Relaxed structures: P-3m1 Mg3Nb6O11(01-12) on F-43m InP(110)

1 cell of Mg3Nb6O11(01-12) on 3 of InP(110), with [2-1-10] along [001]; the film is strained by −2.4% and −2.7% in the plane and +2.5% along its normal. The learned potential PET-MAD placed the film on the substrate, for up to three pairs of terminations. DFT then relaxed up to 6 Å on each side of the interface, with the rest of the substrate held and the rest of the film rigid, and the same atoms of each slab alone.

The interface (33 In, 24 Mg, 48 Nb, 88 O and 33 P atoms), relaxed in r2SCAN+rVV10:
226
Lattice="0 5.886 0 -12.4861 0 0 0 0 60.48" pbc="T T F"
P -10.407 4.235 6.687
P -6.245 4.235 6.687
P -2.083 4.235 6.687
In -8.327 5.468 7.348
In -4.165 5.468 7.348
In -0.003 5.468 7.348
In -10.403 2.93 8.907
In -6.24 2.93 8.907
In -2.079 2.93 8.907
P -12.484 1.466 9.007
P -8.322 1.466 9.007
P -4.16 1.466 9.007
P -10.404 4.383 11.041
P -6.242 4.383 11.041
P -2.08 4.383 11.041
In -12.484 5.865 11.101
In -8.322 5.865 11.101
In -4.16 5.865 11.101
P -8.324 1.472 13.147
P -4.162 1.472 13.147
P 0 1.472 13.147
In -10.405 2.943 13.147
In -6.243 2.943 13.147
In -2.081 2.943 13.147
In -8.324 0 15.228
In -4.162 0 15.228
In 0 0 15.228
P -10.405 4.415 15.228
P -6.243 4.415 15.228
P -2.081 4.415 15.228
P -8.324 1.472 17.309
P -4.162 1.472 17.309
P 0 1.472 17.309
In -10.405 2.943 17.309
In -6.243 2.943 17.309
In -2.081 2.943 17.309
In -8.324 0 19.39
In -4.162 0 19.39
In 0 0 19.39
P -10.405 4.415 19.39
P -6.243 4.415 19.39
P -2.081 4.415 19.39
P -8.324 1.472 21.471
P -4.162 1.472 21.471
P 0 1.472 21.471
In -10.405 2.943 21.471
In -6.243 2.943 21.471
In -2.081 2.943 21.471
P -6.254 4.426 23.506
In -4.136 5.864 23.513
In -12.477 0.056 23.605
P -10.448 4.39 23.576
P -2.054 4.418 23.567
In -8.382 5.847 23.551
In -6.358 2.717 25.381
P -4.149 1.477 25.583
P -8.434 1.351 25.686
P -12.45 1.569 25.706
In -2.07 2.981 25.679
In -10.322 3.05 25.757
In -4.358 5.414 27.178
P -6.533 4.202 27.359
In -0.043 5.856 27.684
P -2.13 4.359 27.867
P -10.328 4.527 27.893
In -8.185 0.18 27.988
O -9.844 1.585 28.945
O -4.802 0.151 29.315
Nb -11.185 2.842 29.487
O -0.166 1.357 29.56
O -4.883 3.033 29.753
Nb -6.319 4.563 29.838
Nb -6.144 1.477 30.03
Mg -3.007 5.784 29.992
O -12.473 4.144 30.059
O -7.585 2.891 30.331
Mg -1.479 2.882 30.259
Nb -8.859 1.231 30.725
Nb -8.939 4.428 30.763
O -2.695 1.496 31.049
Mg -12.199 5.84 30.977
O -2.671 4.292 31.129
O -10.335 2.811 31.289
O -10.314 5.809 31.46
Nb -4.082 2.924 31.707
O -5.534 1.425 31.991
O -5.516 4.391 31.976
Nb -6.998 5.803 32.244
O -0.718 2.851 32.482
O -0.666 5.836 32.659
O -8.375 1.341 32.781
O -8.377 4.387 32.804
Mg -11.344 2.882 33.005
Nb -2.126 1.512 33.077
Nb -2.104 4.238 33.102
Mg -9.687 5.821 33.474
O -3.438 5.824 33.546
Nb -4.765 1.512 34.009
Mg -8.051 2.857 34.035
Nb -4.766 4.26 34.003
O -10.997 1.347 34.16
O -11 4.415 34.157
O -6.252 5.831 34.353
O -6.178 2.884 34.617
Nb -12.393 5.832 34.733
O -1.358 1.409 35.081
O -1.358 4.351 35.077
Nb -2.809 2.873 35.427
O -9.056 5.822 35.548
O -9.02 2.865 35.752
O -4.195 1.47 36.001
O -4.194 4.291 35.994
Mg -7.181 5.827 36.08
Nb -10.478 1.292 36.178
Nb -10.453 4.455 36.171
O -11.772 2.878 36.634
Mg -5.53 2.882 36.635
Nb -0.611 1.305 37.097
Nb -0.587 4.465 37.092
Mg -3.886 5.819 37.19
O -6.867 1.471 37.271
O -6.864 4.292 37.269
O -2.043 2.895 37.518
O -2.01 5.822 37.721
Nb -8.253 2.889 37.84
O -9.704 1.408 38.184
O -9.704 4.352 38.188
Nb -11.155 5.816 38.534
O -4.916 2.88 38.655
O -4.88 5.808 38.859
O -0.054 1.348 39.102
O -0.055 4.413 39.108
Mg -3.041 2.884 39.187
Nb -6.313 1.512 39.278
Nb -6.338 4.235 39.285
O -7.632 5.821 39.741
Mg -1.39 5.825 39.742
Nb -8.933 1.522 40.199
Nb -8.957 4.248 40.205
Mg -12.232 2.876 40.297
O -2.724 1.349 40.377
O -2.726 4.414 40.379
O -10.389 5.838 40.625
O -10.356 2.879 40.828
Nb -4.113 5.832 40.947
O -5.564 1.409 41.295
O -5.564 4.351 41.292
Nb -7.014 2.873 41.642
O -0.776 5.822 41.763
O -0.739 2.865 41.967
O -8.401 1.47 42.215
O -8.4 4.291 42.209
Mg -11.387 5.827 42.294
Nb -2.198 1.292 42.392
Nb -2.173 4.455 42.386
Mg -9.736 2.882 42.85
O -3.492 2.878 42.848
Nb -4.817 1.305 43.312
Nb -4.793 4.465 43.306
Mg -8.092 5.819 43.404
O -11.072 1.471 43.486
O -11.07 4.292 43.484
O -6.249 2.895 43.732
O -6.216 5.822 43.935
Nb -12.459 2.889 44.054
O -1.424 1.408 44.399
O -1.424 4.352 44.402
Nb -2.874 5.816 44.749
O -9.122 2.88 44.87
O -9.085 5.808 45.074
O -4.26 1.348 45.316
O -4.261 4.413 45.322
Mg -7.247 2.884 45.401
Nb -10.519 1.512 45.493
Nb -10.544 4.235 45.499
O -11.838 5.821 45.955
Mg -5.596 5.825 45.957
Nb -0.652 1.522 46.413
Nb -0.677 4.248 46.419
Mg -3.952 2.876 46.511
O -6.93 1.349 46.591
O -6.932 4.414 46.593
O -2.109 5.838 46.84
O -2.076 2.879 47.042
Nb -8.319 5.832 47.162
O -9.77 1.409 47.51
O -9.77 4.351 47.506
Nb -11.22 2.873 47.856
O -4.982 5.822 47.977
O -4.936 2.905 48.184
O -0.124 1.466 48.44
O -0.128 4.281 48.429
Mg -3.102 5.753 48.496
Nb -6.393 1.322 48.589
Nb -6.413 4.478 48.579
O -7.708 2.888 49.088
Mg -1.422 2.891 49.087
Nb -9.018 1.295 49.508
Nb -9.024 4.455 49.522
O -2.755 1.434 49.648
Mg -12.281 5.799 49.556
O -2.708 4.308 49.799
O -10.477 2.847 49.974
Nb -4.141 2.898 50.239
O -10.449 5.822 50.192
O -5.592 4.391 50.553
O -5.661 1.503 50.681
Nb -7.067 5.876 50.981
O -0.806 2.754 51.23
O -0.753 5.695 51.303
O -8.549 1.34 51.609
Nb -2.279 1.402 51.601
O -8.415 4.404 51.591
Mg -11.381 2.584 51.702
Nb -2.345 4.067 51.907
Mg -9.774 5.75 52.135
Nb -5.046 4.465 52.442
Mg -7.834 2.84 52.528
O -3.504 5.827 52.493
Nb -4.773 1.686 52.559
O -10.948 4.196 52.784
O -6.229 0.209 53.01
O -11.233 1.041 52.957
Nb -12.384 5.369 52.982
O -6.115 3.076 53.332
O -1.32 4.541 53.783

The strained slab of P-3m1 Mg3Nb6O11(01-12) alone (24 Mg, 48 Nb and 88 O atoms), relaxed in r2SCAN+rVV10:
160
Lattice="0 5.886 0 -12.4861 0 0 0 0 38.4" pbc="T T F"
O -9.881 1.601 6.676
O -5.07 0.093 7.196
Nb -11.284 2.395 7.525
O -4.948 3.07 7.548
O -12.403 3.958 7.513
O -0.215 1.217 7.737
O -7.724 2.884 7.907
Nb -6.403 4.576 7.922
Nb -6.2 1.48 8.015
Mg -3.365 5.783 8.05
Mg -1.395 2.798 8.353
Nb -8.834 1.039 8.549
Mg -12.269 5.488 8.813
O -2.742 1.468 8.928
Nb -8.854 4.281 8.926
O -2.597 4.273 8.898
O -10.425 2.635 9.188
O -10.345 5.623 9.298
Nb -4.074 2.927 9.581
O -5.466 4.432 9.824
O -5.541 1.452 9.905
Nb -7.002 5.824 10.219
O -0.699 2.872 10.29
O -0.666 5.792 10.538
O -8.448 1.334 10.662
O -8.372 4.388 10.884
Nb -2.131 1.509 10.983
Mg -11.374 2.841 10.956
Nb -2.124 4.231 11
Mg -9.717 5.821 11.403
O -3.432 5.828 11.421
Nb -4.745 1.528 11.91
Nb -4.751 4.253 11.905
Mg -8.046 2.782 11.991
O -11.008 1.326 12.069
O -11.016 4.396 12.06
O -6.211 5.842 12.293
O -6.182 2.882 12.529
Nb -12.404 5.819 12.64
O -1.368 1.396 12.988
O -1.368 4.338 12.985
Nb -2.819 2.86 13.335
O -9.066 5.81 13.456
O -9.03 2.852 13.66
O -4.205 1.457 13.908
O -4.205 4.278 13.902
Mg -7.191 5.814 13.987
Nb -10.488 1.279 14.085
Nb -10.463 4.441 14.079
O -11.783 2.865 14.541
Mg -5.54 2.869 14.543
Nb -0.622 1.292 15.005
Nb -0.597 4.452 14.999
Mg -3.897 5.806 15.097
O -6.877 1.458 15.179
O -6.875 4.279 15.177
O -2.054 2.882 15.426
O -2.021 5.809 15.629
Nb -8.264 2.876 15.748
O -9.714 1.395 16.092
O -9.714 4.339 16.096
Nb -11.165 5.803 16.442
O -4.926 2.866 16.563
O -4.89 5.795 16.767
O -0.064 1.335 17.009
O -0.065 4.4 17.016
Mg -3.051 2.871 17.095
Nb -6.323 1.498 17.186
Nb -6.348 4.222 17.192
O -7.643 5.808 17.648
Mg -1.4 5.812 17.65
Nb -8.943 1.51 18.107
Nb -8.968 4.235 18.112
Mg -12.243 2.863 18.205
O -2.735 1.336 18.284
O -2.737 4.401 18.286
O -10.399 5.825 18.533
O -10.367 2.866 18.736
Nb -4.124 5.819 18.855
O -5.574 1.396 19.203
O -5.574 4.338 19.199
Nb -7.025 2.86 19.549
O -0.786 5.81 19.67
O -0.75 2.852 19.874
O -8.411 1.457 20.123
O -8.41 4.278 20.116
Mg -11.397 5.814 20.202
Nb -2.208 1.279 20.3
Nb -2.183 4.441 20.293
Mg -9.746 2.869 20.757
O -3.502 2.865 20.756
Nb -4.827 1.292 21.22
Nb -4.803 4.452 21.214
Mg -8.103 5.806 21.312
O -11.083 1.458 21.393
O -11.081 4.279 21.391
O -6.259 2.882 21.64
O -6.226 5.809 21.843
Nb -12.47 2.876 21.962
O -1.434 1.395 22.307
O -1.434 4.339 22.31
Nb -2.885 5.803 22.657
O -9.132 2.866 22.778
O -9.096 5.795 22.982
O -4.27 1.335 23.224
O -4.271 4.4 23.23
Mg -7.257 2.871 23.309
Nb -10.529 1.498 23.401
Nb -10.554 4.222 23.407
O -11.848 5.808 23.863
Mg -5.606 5.812 23.864
Nb -0.663 1.51 24.321
Nb -0.687 4.235 24.327
Mg -3.963 2.863 24.419
O -6.941 1.336 24.499
O -6.943 4.401 24.501
O -2.119 5.825 24.747
O -2.086 2.866 24.95
Nb -8.33 5.819 25.069
O -9.78 1.396 25.417
O -9.78 4.338 25.414
Nb -11.231 2.86 25.764
O -4.992 5.81 25.885
O -4.946 2.892 26.092
O -0.134 1.453 26.347
O -0.138 4.268 26.337
Mg -3.112 5.74 26.404
Nb -6.403 1.309 26.497
Nb -6.424 4.465 26.487
O -7.718 2.875 26.995
Mg -1.433 2.878 26.995
Nb -9.028 1.282 27.415
Nb -9.034 4.442 27.43
Mg -12.292 5.786 27.463
O -2.765 1.421 27.556
O -2.718 4.295 27.707
O -10.487 2.834 27.882
Nb -4.152 2.885 28.147
O -10.459 5.809 28.1
O -5.602 4.378 28.461
O -5.672 1.49 28.589
Nb -7.077 5.863 28.889
O -0.816 2.741 29.137
O -0.763 5.682 29.21
O -8.56 1.327 29.517
Nb -2.289 1.389 29.509
O -8.425 4.391 29.498
Mg -11.392 2.571 29.61
Nb -2.355 4.054 29.814
Mg -9.785 5.737 30.043
Nb -5.057 4.452 30.35
Mg -7.844 2.827 30.435
O -3.514 5.814 30.401
Nb -4.783 1.673 30.467
O -10.958 4.183 30.691
O -6.24 0.196 30.918
O -11.243 1.028 30.865
Nb -12.395 5.356 30.89
O -6.125 3.063 31.239
O -1.331 4.528 31.69
